Relaxed structures from a DFT study of these cases:
- Al on Zn's site with added H near the interface of amorphous HfO2 on amorphous InGaZn4O7
- Al on Zn's site near the interface of amorphous HfO2 on amorphous InGaZn4O7

They can include metastable forms and reference structures, such as a clean host or a free molecule. Learned potentials proposed many of the starting structures, and made any amorphous part.

A periodic cell (AlGa11HHf40In11O157Zn43, charge +2), relaxed in HSE06:
264
Lattice="11 0 0 0 11 0 0 0 26.5684" pbc="T T T"
O 4.391 8.61 0.048
O 2.946 6.467 0.597
O 10.945 7.118 0.557
In 1.497 2.547 0.829
O 6.757 8.978 0.903
O 9.701 9.501 0.922
Zn 0.112 10.83 1.047
Zn 7.324 7.117 1.12
O 6.154 5.559 1.309
Zn 2.848 8.39 1.328
O 1.871 10.01 1.288
Zn 5.885 1.809 1.431
O 1.304 4.498 1.441
O 5.164 10.989 1.498
In 7.965 10.519 1.574
Zn 4.391 6.017 1.928
O 10.866 1.61 2.004
Zn 3.307 0.079 2.11
Zn 10.164 7.92 2.204
O 7.802 1.446 2.277
O 2.622 1.879 2.454
Zn 5.528 9.188 2.49
O 5.376 3.255 2.583
Ga 9.293 2.37 2.747
O 8.883 4.129 2.674
Zn 6.905 4.378 2.693
O 8.418 7.244 2.793
O 4.208 7.847 2.774
Zn 1.464 5.188 3.202
O 3.442 5.471 3.61
O 7.041 9.961 3.573
Zn 0.978 1.864 3.708
In 3.723 3.231 3.732
O 0.105 6.508 3.668
O 10.27 9.163 3.935
O 3.971 10.572 3.969
In 9.034 5.693 4.12
Zn 5.763 0.237 4.387
O 1.723 3.547 4.421
Zn 8.2 8.653 4.407
O 9.955 1.88 4.482
Ga 3.676 7.145 4.476
O 7.077 4.878 4.612
O 2.196 8.35 4.613
Zn 10.136 10.945 4.7
Ga 0.407 7.939 4.794
O 4.998 2.091 5.038
O 1.282 0.318 5.09
Ga 2.742 10.048 5.168
Zn 6.348 3.379 5.498
O 5.048 7.437 5.642
O 8.252 7.184 5.679
Zn 1.019 4.652 5.928
O 10.021 4.942 5.854
Zn 6.492 6.165 6.03
Zn 9.555 3.045 6.084
O 8.906 10.453 6.108
O 2.282 6.022 6.418
O 6.016 10.871 6.377
O 0.048 7.925 6.588
Ga 1.19 1.33 6.658
O 7.76 2.434 6.744
Zn 5.362 9.003 6.748
Zn 4.665 1.312 6.768
Ga 7.684 0.526 6.939
O 0.436 2.958 6.938
O 5.394 4.566 6.915
O 3.345 9.577 6.872
In 9.457 6.534 7.307
Zn 10.146 9.56 7.329
O 2.856 1.167 7.427
Zn 3.704 5.275 7.499
Zn 1.913 7.545 7.633
O 0.189 0.22 7.743
O 7.697 5.49 8.06
In 6.627 3.654 8.421
O 6.352 8.335 8.355
O 5.266 2.043 8.496
Ga 2.68 10.446 8.461
O 7.729 0.255 8.747
Zn 0.66 3.883 8.719
O 10.716 5.588 8.732
O 9.381 8.395 8.75
O 3.534 6.87 8.901
O 1.539 9.023 8.881
O 2.622 4.134 8.953
Zn 3.339 2.343 9.203
Zn 4.646 8.354 9.448
Ga 0.291 0.904 9.456
Zn 5.782 0.537 9.568
In 6.757 6.457 9.61
O 4.23 10.252 9.591
O 2.085 0.747 9.842
O 10.71 2.568 9.817
In 7.701 9.344 9.802
O 5.401 4.889 10.081
In 10.92 8.915 10.212
O 7.409 3.086 10.424
O 10.174 10.861 10.424
Zn 8.309 1.316 10.451
In 3.364 5.489 10.471
Ga 10.289 5.916 10.456
O 8.453 6.129 10.912
O 6.08 7.983 10.86
O 4.091 2.098 11.046
O 0.502 7.144 11.089
O 6.912 10.986 11.075
Zn 5.607 3.319 11.359
O 8.945 8.885 11.502
In 3.398 10.987 11.508
Zn 8.443 4.261 11.607
O 10.444 4.55 11.708
Zn 10.776 2.61 11.763
O 1.664 9.846 11.967
O 2.336 4.614 12.111
O 3.715 6.918 12.124
Zn 2.077 7.981 12.081
O 9.132 1.515 12.346
Zn 9.546 10.561 12.293
Zn 2.765 2.657 12.394
Zn 8.326 7.397 12.531
Ga 5.204 7.945 12.56
O 4.763 9.74 12.612
Zn 6.417 10.812 12.917
O 1.037 1.838 12.973
Zn 0.664 5.404 13.015
O 5.189 3.998 13.186
O 3.768 0.958 13.448
O 6.596 7.05 13.429
O 8.228 4.101 13.551
Zn 3.542 5.066 13.648
O 1.298 7.241 13.733
Zn 1.163 10.868 13.672
O 6.579 1.616 13.815
Ga 8.306 2.261 13.866
Zn 6.528 5.103 13.952
O 9.616 6.804 13.972
O 10.292 9.726 13.959
O 7.19 9.626 14.313
O 2.964 3.189 14.408
Al 10.813 8.04 14.351
O 10.967 4.288 14.599
Zn 4.164 10.283 14.567
Hf 4.831 2.248 14.682
O 4.578 8.168 14.719
O 2.288 9.733 14.869
Hf 1.147 2.678 14.977
O 9.315 1.497 15.21
Hf 9.292 5.229 15.313
Hf 2.67 7.724 15.334
O 3.047 5.754 15.429
Hf 8.727 10.305 15.398
O 1.02 0.819 15.563
O 7.299 5.91 15.605
Hf 6.559 7.85 15.55
O 4.799 0.686 16.018
O 5.085 3.791 16.046
O 0.549 8.036 15.983
O 8.557 8.396 16.145
O 8.185 3.759 16.21
O 7.585 0.405 16.631
O 1.81 3.302 16.804
O 10.323 10.104 16.762
Hf 1.477 10.243 16.837
O 5.393 6.567 16.996
O 5.906 9.086 17.044
Hf 3.354 4.641 17.145
O 9.845 5.986 17.064
O 2.944 8.694 17.089
Hf 8.7 2.107 17.239
Hf 6.58 4.729 17.367
H 10.226 10.923 17.429
Hf 10.224 7.93 17.577
Hf 5.821 0.066 17.693
O 1.949 0.688 18.066
O 10.216 3.429 18.07
Hf 4.49 7.902 18.188
O 10.102 0.922 18.285
O 7.223 2.879 18.332
O 2.968 6.241 18.347
Hf 0.911 2.298 18.52
O 4.869 4.295 18.494
O 0.653 9.17 18.552
O 7.695 5.843 18.711
O 8.855 8.641 18.947
O 4.637 9.895 18.943
O 7.386 0.29 19.088
O 5.054 1.51 19.205
O 2.289 3.811 19.177
Hf 9.55 5.09 19.191
O 0.15 6.679 19.182
Hf 9.175 10.603 19.722
O 5.619 7.42 19.83
Hf 4.16 3.253 20.088
Hf 1.782 5.665 20.108
Hf 7.652 7.658 20.287
Hf 7.156 2.044 20.371
O 8.633 3.647 20.386
Hf 1.114 8.882 20.44
O 0.591 1.996 20.493
Hf 4.352 0.007 20.567
O 10.926 4.656 20.74
O 2.677 7.553 20.679
O 2.389 10.382 20.671
O 8.932 1.178 20.875
O 8.948 6.375 20.938
O 10.809 10.351 21.025
O 5.857 3.47 21.105
O 3.33 1.709 21.184
O 3.468 4.928 21.219
O 8.275 9.521 21.277
O 6.122 0.562 21.464
Hf 10.005 2.776 21.584
Hf 4.682 7.389 21.688
Hf 1.572 0.821 21.912
O 4.733 9.448 21.852
O 10.954 7.948 22.025
O 6.711 7.963 22.15
O 1.36 5.883 22.331
Hf 10.162 5.92 22.509
O 5.696 5.893 22.629
O 7.781 2.561 22.655
Hf 6.6 10.033 22.703
O 1.615 3.088 22.866
Hf 9.958 9.863 22.925
O 10.793 1.151 22.961
Hf 6.479 4.09 23.003
O 1.427 9.727 23.038
Hf 2.82 4.54 23.14
O 10.251 3.966 23.215
O 3.567 7.397 23.364
Hf 1.532 7.675 23.449
O 8.235 5.5 23.453
O 8.294 10.889 23.529
O 4.556 3.47 23.612
O 2.404 0.915 23.805
O 8.874 8.263 23.774
Hf 7.11 7.102 24.112
O 5.716 0.609 24.241
Hf 0.448 2.462 24.533
O 10.941 6.739 24.478
O 6.097 8.923 24.473
Hf 7.722 1.493 24.631
O 2.421 5.696 24.781
Hf 4.053 1.867 24.867
Zn 9.082 4.153 24.92
O 10.718 9.746 24.851
O 7.137 3.567 24.97
O 9.493 2.116 25.128
Hf 1.821 10.42 25.077
O 5.601 6.115 25.228
O 2.097 8.392 25.274
Hf 3.903 7.142 25.426
O 2.355 2.96 25.503
O 10.946 4.132 25.731
Hf 9.842 8.114 25.683
O 3.662 0.04 25.791
O 8.176 7.031 25.917
O 0.805 0.939 26.049
Hf 5.562 10.19 26.056
O 7.29 0.38 26.294
Zn 5.888 4.404 26.278
O 5.061 2.62 26.391
Hf 1.078 5.659 26.374

A periodic cell (Ga11HHf40In11O157Zn44, charge +1), relaxed in r2SCAN:
264
Lattice="11 0 0 0 11 0 0 0 26.5684" pbc="T T T"
O 4.364 8.588 0.188
O 10.934 7.094 0.534
O 2.892 6.448 0.725
In 1.431 2.501 0.833
O 6.753 8.95 0.933
O 9.707 9.477 0.873
Zn 0.168 10.744 1.041
Zn 7.296 7.081 1.073
O 6.156 5.518 1.315
Zn 5.872 1.79 1.442
O 1.174 4.455 1.48
Zn 2.845 8.345 1.493
O 5.155 10.965 1.543
O 1.836 9.932 1.622
In 7.975 10.504 1.573
O 10.85 1.535 2.023
Zn 4.418 5.957 1.994
Zn 10.147 7.919 2.138
Zn 3.318 0.06 2.172
O 7.786 1.421 2.348
O 2.61 1.885 2.465
Zn 5.495 9.11 2.505
O 5.355 3.253 2.586
O 8.885 4.105 2.651
Zn 6.913 4.342 2.693
O 8.417 7.202 2.741
Ga 9.301 2.347 2.772
O 4.241 7.717 2.927
Zn 1.537 5.518 2.953
O 3.342 5.331 3.633
O 0.109 6.608 3.573
O 7.053 9.921 3.576
Zn 1.022 1.742 3.683
In 3.747 3.126 3.815
O 10.171 9.194 3.958
O 4.018 10.588 4.027
In 9.074 5.673 4.09
Zn 8.141 8.534 4.28
Zn 5.838 0.233 4.362
O 10.004 1.917 4.507
O 7.105 4.916 4.605
O 2.199 8.339 4.573
Ga 3.604 6.986 4.67
Ga 0.395 8.013 4.748
Zn 10.186 10.963 4.656
O 5.164 2.029 5.033
O 1.976 2.978 4.993
O 1.264 0.224 5.09
Ga 2.751 10.018 5.162
Zn 6.408 3.405 5.478
O 8.317 7.206 5.644
O 5.068 7.376 5.731
O 10.142 4.994 5.789
Zn 1.132 4.628 5.91
Zn 9.6 3.115 6.124
Zn 6.566 6.162 6.111
O 2.458 6.069 6.216
Ga 1.377 1.603 6.444
O 6.089 10.835 6.377
O 9.164 10.845 6.369
O 0.181 7.896 6.562
Zn 4.735 1.321 6.763
O 7.789 2.534 6.775
Zn 5.397 8.985 6.75
H 9.88 0.324 6.91
O 5.377 4.518 6.871
O 3.314 9.489 6.89
Ga 7.614 0.657 7.03
O 0.398 3.057 7.035
In 9.501 6.623 7.314
O 2.922 1.17 7.372
Zn 3.749 5.301 7.5
Zn 2.106 7.683 7.523
O 0.234 0.432 7.619
Zn 10.697 9.487 7.607
O 7.648 5.593 7.954
In 6.604 3.716 8.435
O 6.396 8.398 8.355
Ga 2.683 10.536 8.435
O 5.289 2.04 8.497
O 10.7 5.628 8.729
O 7.711 0.36 8.808
Zn 0.656 3.952 8.77
O 3.512 6.959 8.834
O 9.478 8.434 8.754
O 1.405 9.178 8.773
O 2.636 4.192 8.883
Zn 3.36 2.401 9.196
Ga 0.266 1.016 9.387
Zn 4.68 8.414 9.465
In 6.776 6.521 9.613
O 4.194 10.293 9.586
Zn 5.735 0.613 9.721
O 2.064 0.834 9.811
O 10.676 2.655 9.838
In 7.78 9.41 9.78
O 5.366 4.955 10.006
O 10.15 10.938 10.346
O 7.387 3.197 10.421
In 0.004 9.013 10.437
Zn 8.28 1.434 10.456
In 3.307 5.561 10.45
Ga 10.309 5.985 10.464
O 8.463 6.187 10.882
O 6.083 8.051 10.864
O 4.127 2.124 11.018
O 6.941 0.02 11.129
O 0.613 7.14 11.056
Zn 5.595 3.422 11.368
In 3.326 0.022 11.524
O 8.983 8.922 11.503
Zn 8.448 4.336 11.651
O 10.443 4.61 11.717
Zn 10.794 2.678 11.787
O 1.595 9.809 11.908
O 2.315 4.617 12.067
O 3.746 6.923 12.084
Zn 2.116 7.979 12.2
Zn 9.413 10.701 12.239
O 9.1 1.656 12.3
Zn 2.775 2.694 12.394
Zn 8.32 7.445 12.56
Ga 5.192 7.988 12.582
O 4.709 9.774 12.578
O 1.039 1.85 12.968
Zn 6.377 10.814 12.964
Zn 0.575 5.482 13.079
O 5.15 4.049 13.163
O 3.715 0.978 13.439
O 6.57 7.054 13.414
O 8.19 4.144 13.564
Zn 3.49 5.145 13.62
Zn 1.042 10.911 13.712
O 6.548 1.652 13.79
O 1.403 7.144 13.777
Ga 8.277 2.314 13.877
O 9.566 6.696 13.88
O 10.216 10.007 13.859
Zn 6.488 5.118 13.979
Zn 10.759 8.158 14.337
O 7.171 9.605 14.277
O 2.959 3.237 14.394
O 10.936 4.295 14.63
Zn 4.077 10.291 14.596
Hf 4.81 2.263 14.684
O 4.527 8.23 14.705
O 2.185 9.747 14.87
Hf 1.146 2.724 14.99
O 9.323 1.545 15.18
Hf 9.284 5.286 15.342
O 3.11 5.78 15.438
Hf 2.589 7.738 15.424
Hf 8.749 10.349 15.366
Hf 6.514 7.864 15.529
O 0.991 0.886 15.606
O 7.267 5.915 15.615
O 4.763 0.701 16.006
O 5.107 3.788 16.035
O 8.474 8.365 16.107
O 8.203 3.775 16.224
O 0.653 7.952 16.156
O 7.536 0.477 16.539
O 10.259 10.014 16.608
O 1.838 3.339 16.815
Hf 1.316 10.294 16.87
O 5.37 6.575 17.012
O 5.877 9.113 17.009
Hf 3.389 4.662 17.127
O 9.816 6.039 17.13
Hf 8.734 2.082 17.22
O 2.908 8.791 17.187
Hf 6.6 4.72 17.373
Hf 10.097 8.046 17.459
Hf 5.844 0.079 17.662
O 1.947 0.712 18.087
O 10.245 3.523 18.065
Hf 4.472 7.929 18.193
O 10.148 1.036 18.295
O 7.237 2.86 18.323
O 2.972 6.243 18.335
Hf 0.904 2.315 18.516
O 4.883 4.269 18.501
O 0.328 9.396 18.638
O 7.675 5.813 18.742
O 8.747 8.657 18.919
O 7.483 0.277 19.005
O 4.733 9.881 18.967
O 5.085 1.489 19.21
O 2.305 3.802 19.234
Hf 9.554 5.111 19.188
O 0.282 6.844 19.334
Hf 9.351 10.602 19.558
O 5.616 7.411 19.842
Hf 4.177 3.224 20.086
Hf 1.83 5.667 20.103
Hf 7.191 1.973 20.31
Hf 7.645 7.683 20.298
O 8.633 3.625 20.378
Hf 1.05 8.757 20.372
O 0.614 1.988 20.516
O 2.378 10.302 20.549
Hf 4.339 10.96 20.556
O 10.928 4.667 20.744
O 2.726 7.559 20.661
O 8.966 1.104 20.849
O 8.96 6.393 20.943
O 5.886 3.4 21.112
O 10.86 10.325 21.052
O 3.316 1.66 21.18
O 3.573 5 21.203
O 8.328 9.5 21.287
O 6.145 0.504 21.435
Hf 9.992 2.725 21.565
Hf 4.668 7.353 21.68
Hf 1.568 0.702 21.826
O 4.68 9.426 21.895
O 10.939 7.966 22.068
O 6.684 7.97 22.172
O 1.392 5.915 22.332
Hf 10.202 5.877 22.471
O 7.845 2.509 22.678
O 5.731 5.862 22.667
Hf 6.552 10.024 22.725
Hf 9.849 9.844 22.831
O 10.827 1.128 22.943
O 1.727 3.244 22.961
Hf 6.53 4.04 22.973
O 1.649 9.701 22.992
Hf 2.955 4.664 23.149
O 10.289 3.915 23.205
O 8.26 5.457 23.448
O 3.56 7.254 23.389
Hf 1.534 7.699 23.449
O 4.613 3.453 23.64
O 8.253 10.851 23.572
O 2.349 0.981 23.779
O 8.824 8.225 23.771
Hf 7.08 7.049 24.091
O 5.697 0.565 24.242
Hf 0.524 2.441 24.471
O 10.961 6.687 24.488
O 6.024 8.863 24.527
Hf 7.741 1.483 24.654
O 10.769 9.645 24.717
Hf 4.043 1.86 24.858
Zn 9.111 4.108 24.887
O 2.47 5.635 24.894
O 7.157 3.548 24.979
Hf 1.824 10.409 24.976
O 9.529 2.059 25.106
O 5.571 6.103 25.28
O 2.132 8.392 25.288
Hf 3.88 7.138 25.506
O 2.371 2.888 25.591
Hf 9.834 8.075 25.621
O 10.953 4.067 25.736
O 3.636 10.995 25.779
O 8.169 6.985 25.905
O 0.807 0.84 26.055
Hf 5.533 10.158 26.074
O 7.253 0.373 26.327
Zn 5.879 4.374 26.259
O 5.082 2.579 26.392
Hf 1.041 5.615 26.356

A periodic cell (Ga11HHf40In11O157Zn44, net moment 1 μB), relaxed in r2SCAN:
264
Lattice="11 0 0 0 11 0 0 0 26.5684" pbc="T T T"
O 4.361 8.578 0.168
O 10.927 7.084 0.528
O 2.897 6.433 0.708
In 1.44 2.49 0.836
O 6.746 8.943 0.928
O 9.704 9.468 0.852
Zn 0.157 10.742 1.044
Zn 7.3 7.078 1.082
O 6.158 5.513 1.31
Zn 5.884 1.77 1.435
O 1.181 4.446 1.475
Zn 2.852 8.335 1.495
O 5.152 10.954 1.525
O 1.845 9.931 1.565
In 7.978 10.488 1.58
O 10.849 1.53 2.007
Zn 4.42 5.944 1.996
Zn 10.154 7.923 2.144
Zn 3.319 0.047 2.173
O 7.787 1.414 2.33
O 2.611 1.869 2.467
Zn 5.498 9.105 2.522
O 5.356 3.24 2.555
O 8.888 4.095 2.631
Zn 6.914 4.321 2.686
O 8.417 7.212 2.737
Ga 9.3 2.335 2.774
O 4.231 7.713 2.91
Zn 1.533 5.481 2.976
O 3.353 5.32 3.622
O 0.109 6.591 3.563
O 7.054 9.912 3.568
Zn 1.01 1.707 3.673
In 3.769 3.119 3.809
O 10.194 9.193 3.93
O 4.027 10.565 4.016
In 9.06 5.67 4.073
Zn 8.168 8.556 4.309
Zn 5.849 0.22 4.379
O 10.007 1.902 4.503
O 7.105 4.879 4.596
O 2.195 8.345 4.565
Ga 3.595 6.98 4.667
Ga 0.394 8.001 4.737
Zn 10.174 10.944 4.75
O 5.165 2.013 5.031
O 1.983 3.003 4.96
O 1.282 0.247 5.124
Ga 2.756 10.019 5.168
Zn 6.443 3.361 5.497
O 8.3 7.188 5.638
O 5.075 7.362 5.703
O 10.126 4.986 5.771
Zn 1.116 4.674 5.891
Zn 9.605 3.106 6.108
Zn 6.554 6.131 6.093
O 2.461 6.081 6.2
Ga 1.48 1.71 6.387
O 9.217 10.652 6.405
O 6.119 10.812 6.38
O 0.152 7.865 6.547
Zn 5.416 8.966 6.725
Zn 4.787 1.293 6.78
O 7.825 2.457 6.767
O 5.381 4.497 6.871
O 3.335 9.476 6.885
Ga 7.73 0.544 7.001
O 0.426 3.096 7.013
H 10.337 0.647 7.258
In 9.489 6.572 7.301
O 2.943 1.16 7.361
Zn 3.75 5.303 7.49
Zn 2.045 7.699 7.514
Zn 10.446 9.468 7.481
O 0.233 0.569 7.662
O 7.659 5.549 7.948
O 6.383 8.358 8.343
In 6.627 3.676 8.426
Ga 2.694 10.519 8.412
O 5.281 2.029 8.521
O 10.704 5.625 8.736
O 1.305 9.258 8.663
O 7.699 0.316 8.809
Zn 0.675 3.962 8.761
O 3.454 6.967 8.828
O 9.441 8.381 8.786
O 2.648 4.188 8.878
Zn 3.381 2.408 9.2
Zn 4.667 8.385 9.429
Ga 0.302 1.048 9.492
In 6.769 6.493 9.592
O 4.188 10.268 9.583
Zn 5.755 0.556 9.667
O 2.092 0.827 9.796
In 7.747 9.371 9.801
O 10.708 2.693 9.875
O 5.349 4.949 10.016
O 7.384 3.184 10.437
In 3.291 5.563 10.447
In 10.986 9.009 10.362
O 10.147 10.95 10.354
Zn 8.254 1.411 10.466
Ga 10.302 5.994 10.465
O 6.072 8.039 10.85
O 8.45 6.189 10.886
O 4.095 2.136 11.047
O 0.615 7.157 11.034
O 6.923 0.01 11.138
Zn 5.58 3.418 11.362
In 3.349 0.024 11.523
O 8.984 8.924 11.514
Zn 8.431 4.341 11.651
O 10.424 4.639 11.745
Zn 10.767 2.715 11.825
O 1.598 9.828 11.893
O 2.292 4.63 12.08
O 3.733 6.916 12.108
Zn 2.1 7.992 12.182
Zn 9.426 10.694 12.239
O 9.095 1.651 12.311
Zn 2.751 2.705 12.396
Zn 8.316 7.441 12.555
Ga 5.191 7.982 12.554
O 4.709 9.765 12.594
O 1.024 1.857 12.98
Zn 6.375 10.811 12.971
Zn 0.59 5.487 13.085
O 5.148 4.045 13.175
O 6.559 7.063 13.418
O 3.709 0.968 13.461
O 8.188 4.146 13.576
Zn 3.496 5.157 13.611
Zn 1.05 10.911 13.698
O 6.543 1.648 13.805
O 1.391 7.164 13.774
Ga 8.269 2.314 13.879
O 9.548 6.708 13.897
O 10.217 10.018 13.875
Zn 6.484 5.124 13.976
Zn 10.75 8.167 14.332
O 7.161 9.609 14.296
O 2.953 3.24 14.398
O 10.936 4.303 14.642
Zn 4.076 10.288 14.604
Hf 4.802 2.263 14.684
O 4.518 8.24 14.742
O 2.176 9.756 14.88
Hf 1.141 2.727 14.996
O 9.314 1.555 15.19
Hf 9.277 5.288 15.341
O 3.099 5.785 15.437
Hf 2.581 7.744 15.421
Hf 8.745 10.355 15.371
Hf 6.506 7.87 15.529
O 0.981 0.892 15.618
O 7.257 5.919 15.618
O 4.761 0.707 16.021
O 5.099 3.789 16.043
O 8.468 8.37 16.115
O 8.194 3.784 16.238
O 0.643 7.963 16.159
O 7.533 0.479 16.549
O 10.246 10.023 16.623
O 1.84 3.341 16.822
Hf 1.305 10.294 16.87
O 5.359 6.567 17.02
O 5.878 9.108 17.023
Hf 3.389 4.666 17.122
O 9.808 6.041 17.133
Hf 8.729 2.087 17.225
O 2.895 8.789 17.195
Hf 6.592 4.723 17.376
Hf 10.088 8.048 17.459
Hf 5.839 0.078 17.667
O 1.942 0.707 18.094
O 10.245 3.525 18.065
Hf 4.462 7.928 18.193
O 10.141 1.04 18.303
O 7.229 2.859 18.33
O 2.965 6.238 18.339
Hf 0.901 2.313 18.517
O 4.876 4.27 18.507
O 0.319 9.394 18.644
O 7.669 5.817 18.749
O 8.74 8.655 18.922
O 7.477 0.273 19.014
O 4.721 9.88 18.971
O 5.079 1.486 19.214
O 2.298 3.796 19.244
Hf 9.552 5.112 19.189
O 0.276 6.839 19.336
Hf 9.347 10.599 19.56
O 5.607 7.409 19.841
Hf 4.173 3.221 20.087
Hf 1.825 5.662 20.105
Hf 7.188 1.971 20.317
Hf 7.638 7.676 20.295
O 8.632 3.623 20.378
Hf 1.046 8.753 20.374
O 0.611 1.984 20.517
O 2.373 10.298 20.554
Hf 4.334 10.957 20.561
O 10.925 4.662 20.742
O 2.722 7.556 20.661
O 8.964 1.102 20.852
O 8.957 6.391 20.945
O 5.881 3.399 21.113
O 10.856 10.322 21.054
O 3.313 1.656 21.185
O 3.569 4.997 21.204
O 8.324 9.497 21.287
O 6.141 0.5 21.437
Hf 9.992 2.724 21.565
Hf 4.664 7.348 21.68
Hf 1.564 0.698 21.831
O 4.678 9.422 21.896
O 10.937 7.962 22.065
O 6.681 7.964 22.166
O 1.387 5.909 22.328
Hf 10.195 5.875 22.476
O 7.837 2.507 22.673
O 5.729 5.857 22.658
Hf 6.554 10.018 22.723
Hf 9.847 9.839 22.833
O 10.82 1.124 22.942
O 1.717 3.231 22.956
Hf 6.525 4.037 22.976
O 1.649 9.693 22.996
Hf 2.944 4.651 23.147
O 10.282 3.913 23.202
O 8.255 5.453 23.447
O 3.557 7.249 23.387
Hf 1.529 7.691 23.45
O 4.607 3.448 23.635
O 8.253 10.851 23.569
O 2.342 0.972 23.781
O 8.819 8.222 23.767
Hf 7.076 7.046 24.092
O 5.699 0.56 24.234
Hf 0.52 2.43 24.477
O 10.95 6.681 24.478
O 6.032 8.861 24.519
Hf 7.734 1.475 24.659
O 10.766 9.637 24.712
Hf 4.043 1.85 24.854
Zn 9.11 4.103 24.889
O 2.455 5.628 24.882
O 7.158 3.545 24.978
Hf 1.824 10.398 24.985
O 9.524 2.054 25.103
O 5.567 6.089 25.268
O 2.122 8.377 25.288
Hf 3.874 7.123 25.504
O 2.373 2.881 25.587
Hf 9.828 8.07 25.624
O 10.952 4.063 25.73
O 3.638 10.986 25.767
O 8.163 6.98 25.902
O 0.801 0.837 26.043
Hf 5.534 10.148 26.077
O 7.26 0.358 26.322
Zn 5.882 4.365 26.268
O 5.09 2.564 26.377
Hf 1.041 5.607 26.363
